Relaxed point defects in Ba7SrTi8O24 (I4mm)

Each is one defect in a periodic cell, named by the atoms that it adds and removes. Nearby atoms may have rearranged, and its site needn't be the most stable one. Unless it was free, the lattice is the bulk crystal's, which may come from another functional.

Ga in place of one Ti atom (Ba14GaO48Sr2Ti15, charge -1), loosely relaxed in r2SCAN:
80
Lattice="3.9639 -3.9639 8.1763 -3.9639 3.9639 8.1763 -7.9278 -7.9278 0" pbc="T T T"
Ti -5.964 -5.965 1.975
Ti -2.029 -2.038 2.056
O -5.905 -5.906 3.908
O -2.013 -2.011 3.9
Ba -7.926 -7.924 4.022
Sr -3.99 -3.992 4.08
O -5.947 -7.937 5.986
O -7.938 -5.947 5.982
O -3.97 -5.918 5.964
O -5.919 -3.971 5.97
O -2.011 -3.971 5.966
O -3.966 -2.012 5.966
O -0.004 -1.993 5.983
O -1.995 -0.007 5.985
Ti -5.897 -9.913 6.124
Ti -1.989 -5.968 6.13
Ti -9.913 -5.895 6.125
Ti -5.932 -5.932 6.099
Ti -5.968 -1.99 6.127
Ti -1.99 -1.989 6.124
O -5.938 -5.938 7.968
O -1.989 -5.932 7.993
O -5.937 -1.984 7.991
O -1.985 -1.984 7.986
O 1.981 -1.981 7.988
O -1.985 1.983 7.988
Ba -7.927 -7.925 8.104
Ba -3.949 -7.945 8.101
Ba -7.945 -3.958 8.102
Ba -3.966 -3.964 8.115
Ba -0.008 -3.959 8.109
Ba -3.955 -0.008 8.115
O -3.958 -9.884 10.122
O -5.94 -7.894 10.095
O -1.948 -7.89 10.119
O -7.902 -5.936 10.09
O -3.938 -5.93 10.109
O 0.023 -5.934 10.083
O -9.89 -3.956 10.124
O -5.933 -3.928 10.113
O -1.963 -3.932 10.116
O 1.993 -3.925 10.104
O -3.935 -1.958 10.111
O -7.892 -1.946 10.115
O 0.016 -1.94 10.096
O -5.941 0.031 10.086
O -1.944 0.02 10.1
O -3.935 1.999 10.101
Ti -5.992 -5.999 10.25
Ti -1.995 -5.989 10.241
Ti -5.984 -2.003 10.241
Ti -1.991 -1.994 10.241
Ti 1.943 -2.007 10.237
Ti -1.999 1.94 10.238
O -5.978 -5.978 12.103
O -1.944 -5.968 12.093
O -5.971 -1.943 12.092
O -1.94 -1.94 12.09
O 1.936 -1.94 12.089
O -1.946 1.939 12.089
Ba -3.964 -7.94 12.201
Ba -7.94 -3.972 12.203
Ba -3.974 -3.978 12.219
Ba -0.002 -3.975 12.204
Ba -3.971 -0.005 12.206
Sr -0.006 -0.006 12.28
O -0.012 -1.965 14.149
O -5.978 -7.949 14.157
O -7.949 -5.98 14.156
O -3.939 -5.956 14.177
O -1.971 -3.964 14.175
O -5.956 -3.942 14.174
O -3.963 -1.975 14.168
O -1.963 -0.013 14.155
Ga -5.953 -5.952 14.261
Ti -1.972 -1.97 14.308
O -1.973 -1.973 16.166
Ba -7.907 -7.905 16.282
O -5.941 -5.946 16.289
Ba -3.994 -3.983 16.276

Ga in place of one Ti atom (Ba14GaO48Sr2Ti15, charge +1), loosely relaxed in r2SCAN:
80
Lattice="3.9639 -3.9639 8.1763 -3.9639 3.9639 8.1763 -7.9278 -7.9278 0" pbc="T T T"
O -5.988 -7.852 1.94
Ti -5.916 -5.962 2.085
Ti -1.988 -2.059 2.085
O -2.018 -2.026 3.936
Ba -7.897 -7.957 4.038
O -5.896 -5.922 3.955
Ba -7.887 -3.987 4.042
Sr -3.958 -3.955 4.073
O -5.913 -7.937 6.002
O -7.913 -5.952 6.004
O -3.959 -5.932 5.962
O -5.909 -3.976 5.983
O -2.005 -3.978 5.979
O -3.973 -2.016 5.979
O 0.017 -1.988 6.001
O -1.985 -0.02 6.002
Ti -5.925 -9.898 6.148
Ti -9.918 -5.91 6.123
Ti -5.916 -5.926 6.062
Ti -1.974 -5.902 6.099
Ti -5.919 -1.973 6.12
Ti -1.965 -1.952 6.123
O -1.968 -5.961 7.947
O -5.923 -9.842 8.023
O -5.921 -5.936 7.985
O -5.961 -1.98 7.967
O -1.971 -1.972 7.982
O -2.015 1.987 7.972
Ba -7.934 -7.913 8.109
Ba -3.948 -7.896 8.124
Ba 0.004 -3.956 8.124
Ba -7.942 -3.927 8.075
Ba -3.915 -3.919 8.099
Ba -3.958 0.009 8.126
Ga -5.936 -5.745 9.876
O -7.993 -5.827 9.965
O -4.013 -9.822 10.13
O -1.96 -7.901 10.12
O -3.919 -5.887 10.05
O 0.012 -5.94 10.1
O -5.94 -3.894 10.131
O -1.938 -3.913 10.098
O 1.971 -3.928 10.146
O -7.938 -1.945 10.117
O -3.955 -1.942 10.103
O 0.037 -1.905 10.107
O -5.967 0.008 10.103
O -1.944 0.03 10.101
O -4.001 1.99 10.111
Ti -9.84 -5.987 10.224
Ti -1.999 -5.984 10.243
Ti -1.968 -2 10.236
Ti 1.974 -2.102 10.299
Ti -5.951 -1.968 10.254
O -6.049 -7.657 10.451
O -6.095 -6.61 11.614
O -9.847 -5.972 12.087
O -1.958 -5.969 12.099
O 1.947 -1.972 12.134
O -5.974 -1.938 12.092
O -1.958 -1.949 12.085
Ba -7.924 -4.004 12.185
Ba -3.939 -3.974 12.186
Ba -0.022 -3.987 12.217
Ba -3.938 0.013 12.206
Sr -0.093 -0.087 12.297
O -7.892 -6.004 14.126
O -4.02 -5.969 14.128
O -5.966 -4.044 14.1
O -3.967 -1.993 14.149
O -5.972 -7.932 14.2
O -1.989 -3.971 14.174
O -0.017 -1.965 14.153
O -1.965 0.007 14.19
Ti -1.978 -1.977 14.317
Ti -5.954 -5.958 14.44
O -5.961 -5.921 16.237
O -1.989 -1.976 16.166
Ba -3.952 -3.945 16.29
Ba -0.02 -0.014 16.338
